Relaxed point defects in Cd8Te7Se (F-43m)

Each is one defect in a periodic cell, named by the atoms that it adds and removes. Nearby atoms may have rearranged, and its site needn't be the most stable one. Unless it was free, the lattice is the bulk crystal's, which may come from another functional.

Bi in place of one Cd atom (BiCd31Se4Te28, charge +1), relaxed in r2SCAN+rVV10:
64
Lattice="0 12.9314 0 -12.9314 0 0 0 0 12.9314" pbc="T T T"
Te -12.928 0.003 0.01
Se -6.472 0.032 0.029
Te -3.224 3.231 0.034
Se -12.901 6.459 0.029
Te -9.701 9.708 0.035
Te -3.223 9.708 0.017
Cd -11.304 1.628 1.625
Cd -4.898 1.559 1.57
Cd -8.084 4.848 1.598
Cd -1.539 4.914 1.56
Cd -11.374 8.034 1.57
Cd -4.839 8.094 1.628
Cd -1.604 11.328 1.639
Cd -8.018 11.394 1.558
Te -6.479 3.209 3.207
Te -0.018 3.227 3.237
Te -9.723 6.454 3.207
Te -3.232 6.451 3.23
Te -6.481 9.701 3.229
Te -9.705 12.914 3.236
Te -3.223 0.016 3.255
Te -12.916 9.709 3.254
Cd -8.096 1.619 4.837
Cd -11.312 4.835 4.836
Cd -4.891 4.845 4.833
Cd -8.087 8.042 4.833
Cd -1.59 8.053 4.822
Cd -4.878 11.34 4.821
Cd -1.542 1.564 4.92
Cd -11.368 11.39 4.919
Se -6.588 6.344 6.3
Se -12.921 0.011 6.472
Te -6.456 0.021 6.473
Te -9.727 3.204 6.471
Te -3.235 3.238 6.455
Te -12.909 6.475 6.473
Te -9.694 9.698 6.455
Te -3.171 9.76 6.484
Cd -11.377 1.556 8.041
Cd -1.565 4.809 8.047
Cd -8.067 4.865 8.009
Cd -8.122 11.366 8.048
Cd -4.838 1.643 8.095
Bi -4.949 7.985 8.059
Cd -11.288 8.094 8.095
Cd -1.481 11.451 8.092
Te -9.692 0.031 9.719
Te -3.224 0.018 9.71
Te -12.901 3.24 9.719
Te -6.476 3.255 9.697
Te -9.677 6.456 9.697
Te -12.914 9.707 9.709
Te -3.082 6.445 9.814
Te -6.486 9.85 9.814
Cd -1.601 1.641 11.326
Cd -4.848 4.827 11.339
Cd -8.104 8.084 11.339
Cd -11.291 11.329 11.326
Cd -8.007 1.579 11.381
Cd -11.353 4.926 11.381
Cd -1.45 8.098 11.477
Cd -4.834 11.481 11.477
Te -9.701 3.232 12.916
Te -6.454 6.478 12.93

Bi in place of one Cd atom (BiCd31Se4Te28, atomic moments summing to 0.6 μB), relaxed in HSE06:
64
Lattice="0 12.9314 0 -12.9314 0 0 0 0 12.9314" pbc="T T T"
Te -12.913 0.018 0.007
Se -6.46 0.027 0.006
Se -12.906 6.472 0.006
Te -3.205 9.726 0.008
Te -3.213 3.213 0.066
Te -9.718 9.719 0.068
Cd -4.894 1.526 1.579
Cd -11.29 1.641 1.623
Cd -8.068 4.864 1.58
Cd -1.539 4.936 1.563
Cd -11.406 8.038 1.578
Cd -4.83 8.102 1.626
Cd -1.589 11.342 1.646
Cd -7.994 11.394 1.564
Te -6.47 3.207 3.18
Te -0.007 3.242 3.23
Te -9.726 6.462 3.18
Te -3.192 6.498 3.238
Te -6.433 9.739 3.238
Te -9.688 12.925 3.23
Te -3.224 0.003 3.269
Te -12.929 9.707 3.269
Cd -8.08 1.632 4.838
Cd -11.299 4.85 4.837
Cd -4.86 4.853 4.784
Cd -8.079 8.071 4.783
Cd -1.541 1.572 4.905
Cd -1.673 8.186 4.925
Cd -4.745 11.257 4.925
Cd -11.358 11.391 4.905
Se -6.696 6.236 6.17
Te -6.423 0.027 6.44
Te -3.222 3.256 6.444
Te -12.904 6.508 6.44
Te -9.674 9.71 6.445
Se -12.918 0.013 6.456
Te -9.745 3.186 6.469
Te -3.297 9.634 6.658
Cd -11.39 1.543 8.044
Cd -1.549 4.847 8.03
Cd -8.08 4.852 8.003
Cd -8.085 11.384 8.031
Cd -1.551 11.379 7.961
Cd -4.829 1.644 8.088
Cd -11.287 8.102 8.088
Bi -5.385 7.549 8.377
Te -9.674 0.04 9.705
Te -3.176 0.036 9.683
Te -12.893 3.258 9.705
Te -6.451 3.271 9.695
Te -9.66 6.481 9.696
Te -12.895 9.755 9.683
Te -3.043 6.415 9.841
Te -6.517 9.891 9.843
Cd -1.589 1.662 11.324
Cd -11.269 11.343 11.324
Cd -7.989 1.593 11.363
Cd -4.799 4.827 11.353
Cd -11.339 4.942 11.363
Cd -8.106 8.134 11.354
Cd -1.437 8.134 11.428
Cd -4.797 11.496 11.43
Te -9.689 3.243 12.902
Te -6.439 6.493 12.914
